Relaxed structures: P63/mmc TaS2(0001) on Pm-3n Nb3Au(100)

15 cells of TaS2(0001) on 5 of Nb3Au(100), with [25-70] along [012]; the film is strained by −0.9% and −4.7% in the plane and +2.4% along its normal. The learned potential PET-MAD placed the film on the substrate, for up to three pairs of terminations. DFT then relaxed up to 6 Å on each side of the interface, with the rest of the substrate held and the rest of the film rigid, and the same atoms of each slab alone.

The interface (25 Au, 75 Nb, 60 S and 30 Ta atoms), relaxed in r2SCAN+rVV10:
190
Lattice="5.2034 10.4067 0 -10.4067 5.2034 0 0 0 35.84" pbc="T T F"
Au -2.601 2.583 6.708
Au -7.804 7.787 6.708
Au -2.601 7.787 6.708
Au 2.603 7.787 6.708
Au -2.601 12.99 6.708
Nb -9.168 5.186 6.824
Nb -6.447 5.188 6.83
Nb -3.965 5.186 6.824
Nb -1.243 5.188 6.83
Nb 1.238 5.186 6.824
Nb -6.447 10.392 6.83
Nb -3.965 10.39 6.824
Nb -1.243 10.392 6.83
Nb 1.238 10.39 6.824
Nb 3.96 10.392 6.83
Nb 0.001 2.594 7.846
Nb -5.202 7.797 7.846
Nb 0.001 7.797 7.846
Nb -5.202 13.001 7.846
Nb 0.001 13.001 7.846
Nb -7.809 3.907 9.253
Nb -2.605 3.907 9.253
Au -5.202 5.194 9.329
Au 0.001 5.194 9.329
Nb -7.806 6.502 9.26
Nb -2.602 6.502 9.26
Nb 2.601 6.502 9.26
Nb -7.809 9.11 9.253
Nb -2.605 9.11 9.253
Nb 2.598 9.11 9.253
Au -5.202 10.397 9.329
Au 0.001 10.397 9.329
Nb -2.602 11.705 9.26
Nb 2.601 11.705 9.26
Au -5.202 15.601 9.329
Nb -0.002 2.594 10.509
Nb -5.206 7.797 10.509
Nb -0.002 7.797 10.509
Nb -5.206 13.001 10.509
Nb -0.002 13.001 10.509
Au -2.602 2.602 11.861
Nb -9.106 5.203 11.861
Nb -6.504 5.203 11.861
Nb -3.902 5.203 11.861
Nb -1.301 5.203 11.861
Nb 1.301 5.203 11.861
Au -7.805 7.805 11.861
Au -2.602 7.805 11.861
Au 2.602 7.805 11.861
Nb -6.504 10.407 11.861
Nb -3.903 10.407 11.861
Nb -1.301 10.407 11.861
Nb 1.301 10.407 11.861
Nb 3.903 10.407 11.861
Au -2.602 13.008 11.861
Nb -5.211 2.605 13.116
Nb -0.006 2.591 13.131
Nb -5.186 7.832 13.14
Nb -0.01 7.785 13.096
Nb -5.211 12.972 13.143
Nb -2.568 1.319 14.38
Nb -2.627 3.911 14.396
Au 0.053 5.137 14.403
Au -0.057 10.429 14.359
Nb -7.77 3.92 14.481
Au -5.168 5.241 14.46
Nb 2.615 6.449 14.459
Nb -7.825 6.489 14.499
Nb -2.582 6.468 14.464
Nb -7.78 9.091 14.512
Nb -2.627 9.126 14.464
Nb 2.6 9.095 14.459
Au -5.212 10.385 14.514
Au 5.172 10.382 14.466
Nb -2.628 11.697 14.462
Nb 0.013 7.778 15.694
Nb -5.146 13.041 15.726
Nb 0.025 2.549 15.796
Nb -5.187 2.653 15.77
Nb -5.279 7.741 15.829
Nb 1.516 10.354 16.596
Nb -1.383 5.333 16.779
Au -2.547 2.634 16.902
Nb -1.291 10.323 16.941
Au -2.678 7.77 16.997
Au 2.672 7.839 17.035
Au -2.556 12.924 17.029
Nb -6.485 5.108 17.055
Nb -9.123 5.252 17.058
Nb 1.232 5.302 17.093
Au -7.844 7.856 17.088
Nb -3.986 10.3 17.111
Nb -6.478 10.483 17.127
Nb -4.044 5.13 17.286
Nb 4.071 10.399 17.363
Nb -0.016 8.265 18.243
Nb 0.432 12.034 18.289
Nb -5.072 12.799 18.281
Nb -0.238 3.298 18.353
Nb -5.294 7.937 18.487
S -7.745 5.073 19.736
S 0.941 5.164 19.72
S -4.529 6.008 19.721
S -3.864 9.436 19.71
S -0.858 10.323 19.667
S -6.442 11.291 19.747
S -2.14 4.088 19.843
S -1.488 7.146 19.834
S -7.189 8.216 19.863
S 1.706 8.248 19.924
S 4.664 9.368 19.857
S 2.331 11.346 19.851
S -3.214 12.438 19.877
S 0.278 1.785 20.015
S -5.354 3.136 19.993
Ta -3.346 7.553 21.345
Ta -6.421 6.475 21.359
Ta -0.212 8.566 21.432
Ta -5.752 9.567 21.377
Ta -2.649 10.674 21.447
Ta -5.106 12.718 21.432
Ta -1.604 2.335 21.484
Ta 1.47 3.381 21.458
Ta -3.971 4.408 21.526
Ta -0.884 5.442 21.462
Ta 2.205 6.471 21.475
Ta 2.854 9.603 21.538
Ta 0.464 11.701 21.47
Ta -1.995 13.77 21.502
Ta -9.55 5.364 21.567
S 0.938 5.111 23.05
S -7.667 5.152 23.041
S -4.598 6.21 22.981
S -1.527 7.216 22.989
S -7.031 8.206 22.976
S -3.928 9.26 22.974
S -0.817 10.312 23.002
S -6.343 11.306 22.985
S 0.256 1.974 23.087
S -5.301 3.05 23.078
S -2.153 4.091 23.081
S 1.594 8.207 23.077
S 2.293 11.38 23.067
S -3.272 12.374 23.054
S -5.68 14.43 23.079
S -1.056 0.664 26.013
S -3.484 2.745 26.013
S -0.362 3.786 26.013
S -5.912 4.827 26.013
S -2.791 5.867 26.013
S -8.341 6.908 26.013
S 0.332 6.908 26.013
S -5.219 7.949 26.013
S 3.454 7.949 26.013
S -2.097 8.989 26.013
S -7.647 10.03 26.013
S 1.025 10.03 26.013
S -4.525 11.071 26.013
S -1.403 12.111 26.013
S -3.831 14.193 26.013
Ta -1.636 2.412 27.591
Ta 1.486 3.452 27.591
Ta -4.064 4.493 27.591
Ta -9.615 5.534 27.591
Ta -0.942 5.534 27.591
Ta -6.493 6.574 27.591
Ta 2.18 6.574 27.591
Ta -3.371 7.615 27.591
Ta -0.249 8.656 27.591
Ta -5.799 9.696 27.591
Ta 2.873 9.696 27.591
Ta -2.677 10.737 27.591
Ta 0.445 11.778 27.591
Ta -5.105 12.818 27.591
Ta -1.983 13.859 27.591
S -1.054 0.662 29.179
S -3.483 2.743 29.179
S -0.36 3.784 29.179
S -5.911 4.824 29.179
S -2.789 5.865 29.179
S -8.339 6.906 29.179
S 0.333 6.906 29.179
S -5.217 7.947 29.179
S 3.455 7.947 29.179
S -2.095 8.987 29.179
S -7.645 10.028 29.179
S 1.027 10.028 29.179
S -4.523 11.069 29.179
S -1.401 12.109 29.179
S -3.829 14.191 29.179

The strained slab of P63/mmc TaS2(0001) alone (60 S and 30 Ta atoms), relaxed in r2SCAN+rVV10:
90
Lattice="5.2034 10.4067 0 -10.4067 5.2034 0 0 0 22.4" pbc="T T F"
S 0.23 1.992 6.545
S -5.321 3.034 6.545
S -2.198 4.074 6.545
S -7.749 5.115 6.545
S 0.923 5.115 6.545
S -4.627 6.156 6.545
S -1.505 7.197 6.545
S -7.056 8.237 6.545
S 1.617 8.237 6.545
S -3.933 9.278 6.545
S -0.812 10.318 6.545
S -6.361 11.359 6.545
S 2.311 11.36 6.545
S -3.24 12.4 6.545
S -5.668 14.481 6.545
Ta -1.615 2.328 8.134
Ta 1.506 3.368 8.133
Ta -4.044 4.408 8.133
Ta -9.593 5.448 8.134
Ta -0.921 5.449 8.133
Ta -6.471 6.49 8.133
Ta 2.2 6.49 8.133
Ta -3.35 7.531 8.134
Ta -0.228 8.571 8.133
Ta -5.778 9.612 8.133
Ta 2.893 9.612 8.133
Ta -2.657 10.652 8.133
Ta 0.467 11.694 8.133
Ta -5.083 12.735 8.133
Ta -1.964 13.775 8.134
S 0.232 1.996 9.71
S -5.319 3.037 9.71
S -2.196 4.078 9.71
S -7.746 5.119 9.71
S 0.925 5.118 9.71
S -4.624 6.159 9.71
S -1.503 7.199 9.71
S -7.053 8.24 9.71
S 1.619 8.24 9.71
S -3.931 9.281 9.71
S -0.809 10.322 9.709
S -6.359 11.362 9.709
S 2.313 11.362 9.71
S -3.237 12.402 9.71
S -5.666 14.484 9.71
S -1.047 0.632 12.69
S -3.476 2.713 12.69
S -0.354 3.754 12.69
S -5.904 4.794 12.69
S -2.782 5.835 12.69
S -8.332 6.876 12.69
S 0.34 6.876 12.69
S -5.21 7.916 12.69
S 3.462 7.916 12.69
S -2.088 8.957 12.69
S -7.638 9.998 12.69
S 1.034 9.998 12.69
S -4.516 11.038 12.69
S -1.394 12.079 12.69
S -3.823 14.16 12.69
Ta -1.628 2.379 14.267
Ta 1.494 3.42 14.267
Ta -4.056 4.461 14.267
Ta -9.606 5.501 14.267
Ta -0.934 5.501 14.267
Ta -6.484 6.542 14.267
Ta 2.188 6.542 14.267
Ta -3.362 7.583 14.267
Ta -0.24 8.623 14.267
Ta -5.79 9.664 14.267
Ta 2.882 9.664 14.267
Ta -2.668 10.705 14.267
Ta 0.454 11.745 14.267
Ta -5.096 12.786 14.267
Ta -1.975 13.827 14.267
S -1.046 0.63 15.855
S -3.474 2.711 15.855
S -0.352 3.752 15.855
S -5.902 4.792 15.855
S -2.78 5.833 15.855
S -8.33 6.874 15.855
S 0.342 6.874 15.855
S -5.208 7.914 15.855
S 3.464 7.914 15.855
S -2.086 8.955 15.855
S -7.637 9.996 15.855
S 1.036 9.996 15.855
S -4.515 11.036 15.855
S -1.393 12.077 15.855
S -3.821 14.158 15.855

The interface (25 Au, 75 Nb, 60 S and 30 Ta atoms), relaxed in r2SCAN+rVV10:
190
Lattice="5.2034 10.4067 0 -10.4067 5.2034 0 0 0 36" pbc="T T F"
Nb -0.01 2.581 6.547
Nb -5.213 7.784 6.547
Nb -0.01 7.784 6.547
Nb -5.213 12.987 6.547
Nb -0.01 12.987 6.547
Au -5.196 5.185 7.583
Au 0.007 5.185 7.583
Au -5.196 10.388 7.583
Au 0.007 10.388 7.583
Au -5.196 15.592 7.583
Nb -2.601 1.326 7.767
Nb -2.597 3.86 7.761
Nb -7.804 6.529 7.767
Nb -2.601 6.529 7.767
Nb 2.603 6.529 7.767
Nb -7.8 9.064 7.761
Nb -2.597 9.064 7.761
Nb 2.606 9.064 7.761
Nb -2.601 11.732 7.767
Nb -2.597 14.267 7.761
Nb 0.004 2.588 8.971
Nb -5.2 7.791 8.971
Nb 0.004 7.791 8.971
Nb -5.2 12.995 8.971
Nb 0.004 12.995 8.971
Nb -6.503 5.197 10.25
Nb -1.299 5.197 10.25
Nb -6.503 10.4 10.25
Nb -1.299 10.4 10.25
Nb 3.904 10.4 10.25
Au -2.599 2.594 10.315
Nb -9.104 5.195 10.252
Nb -3.901 5.195 10.252
Nb 1.302 5.195 10.252
Au -7.802 7.797 10.315
Au -2.599 7.797 10.315
Au 2.605 7.797 10.315
Nb -3.901 10.398 10.252
Nb 1.302 10.398 10.252
Au -2.599 13.001 10.315
Nb -5.203 2.602 11.585
Nb 0 2.602 11.585
Nb -5.203 7.805 11.585
Nb 0 7.805 11.585
Nb -5.203 13.008 11.585
Au 0 0 12.886
Nb -2.602 1.301 12.886
Nb -7.805 3.903 12.886
Nb -2.602 3.903 12.886
Au -5.203 5.203 12.886
Au 0 5.203 12.886
Nb -7.805 6.504 12.886
Nb -2.602 6.504 12.886
Nb 2.602 6.504 12.886
Nb -7.805 9.106 12.886
Nb -2.602 9.106 12.886
Nb 2.602 9.106 12.886
Au -5.203 10.407 12.886
Au 0 10.407 12.886
Nb -2.602 11.708 12.886
Nb -5.206 2.616 14.216
Nb -0.022 2.599 14.222
Nb -5.191 7.807 14.205
Nb -0.004 7.806 14.228
Nb -5.216 13.014 14.189
Nb -1.331 5.197 15.437
Nb 1.299 5.212 15.405
Au 2.574 7.839 15.417
Nb -1.326 10.399 15.404
Nb 1.305 10.425 15.444
Au -2.605 12.968 15.436
Au -2.609 2.554 15.499
Nb -9.097 5.226 15.452
Nb -6.495 5.217 15.451
Nb -3.87 5.194 15.52
Au -2.585 7.778 15.531
Au -7.809 7.856 15.481
Nb -6.524 10.421 15.469
Nb -3.87 10.395 15.497
Nb 3.864 10.392 15.499
Nb -5.2 12.98 16.734
Nb -0.058 2.477 16.811
Nb -5.219 2.711 16.83
Nb -5.195 7.873 16.758
Nb 0.008 7.788 16.881
Nb -7.717 3.929 17.828
Au 0 5.035 17.814
Nb 2.577 6.466 17.811
Au -0.015 10.485 17.79
Au -5.258 10.403 17.935
Au -5.227 15.531 17.947
Nb -2.739 3.97 17.963
Au -5.175 5.45 17.958
Nb -7.877 6.558 17.985
Nb 2.627 9.094 18.014
Nb -2.597 9.198 18.032
Nb -2.695 11.794 18.111
Nb -7.854 9.015 18.221
Nb -2.686 1.346 18.296
Nb -2.277 6.669 18.326
S -4.356 2.595 20.058
S -0.283 7.435 20.075
S -3.456 8.072 20.145
S -1.321 10.546 20.091
S -1.228 1.924 20.222
S 0.808 4.345 20.203
S -2.345 4.947 20.245
S 2.875 6.757 20.224
S 1.823 9.867 20.201
S -4.377 11.296 20.185
S -2.336 13.703 20.202
S -5.452 14.418 20.231
S -5.461 5.711 20.328
S -8.578 6.41 20.323
S -6.487 8.831 20.275
Ta -0.929 12.395 21.74
Ta -0.93 3.737 21.846
Ta -4.093 4.404 21.849
Ta 1.081 6.195 21.79
Ta -1.996 6.856 21.77
Ta 3.202 8.62 21.82
Ta 0.04 9.271 21.754
Ta -3.044 9.936 21.775
Ta -6.149 10.69 21.843
Ta 2.169 11.728 21.776
Ta -4.101 13.121 21.827
Ta 0.055 0.612 21.879
Ta -7.198 5.105 21.892
Ta -5.124 7.57 21.868
Ta -8.258 8.277 21.884
S 1.787 9.885 23.344
S -1.296 10.564 23.317
S -1.323 1.901 23.413
S -4.426 2.544 23.361
S 0.787 4.373 23.42
S -2.329 5.025 23.386
S -5.438 5.701 23.44
S -8.579 6.413 23.437
S 2.849 6.762 23.368
S -0.273 7.467 23.359
S -3.339 8.132 23.383
S -6.487 8.859 23.433
S -4.383 11.25 23.373
S -2.305 13.623 23.375
S -5.466 14.367 23.424
S 0.496 2.506 26.347
S -2.626 3.2 26.347
S -5.748 3.894 26.347
S -8.87 4.588 26.347
S -0.544 5.628 26.347
S -3.667 6.322 26.347
S -6.788 7.016 26.347
S 1.537 8.056 26.347
S -1.585 8.75 26.347
S -4.707 9.444 26.347
S -7.829 10.138 26.347
S 3.618 10.485 26.347
S 0.496 11.178 26.347
S -2.626 11.872 26.347
S -5.748 12.566 26.347
Ta 0.163 0.658 27.924
Ta -0.878 3.78 27.924
Ta -4 4.474 27.924
Ta -7.122 5.168 27.924
Ta 1.203 6.208 27.924
Ta -1.919 6.902 27.924
Ta -5.041 7.596 27.924
Ta -8.163 8.29 27.924
Ta 3.285 8.637 27.924
Ta 0.163 9.33 27.924
Ta -2.959 10.024 27.924
Ta -6.082 10.718 27.924
Ta 2.244 11.759 27.924
Ta -0.878 12.452 27.924
Ta -4 13.146 27.924
S 0.494 2.505 29.513
S -2.628 3.198 29.513
S -5.75 3.892 29.513
S -8.872 4.586 29.513
S -0.546 5.627 29.513
S -3.668 6.32 29.513
S -6.79 7.014 29.513
S 1.535 8.055 29.513
S -1.587 8.749 29.513
S -4.709 9.442 29.513
S -7.831 10.136 29.513
S 3.616 10.483 29.513
S 0.494 11.177 29.513
S -2.628 11.871 29.513
S -5.75 12.564 29.513
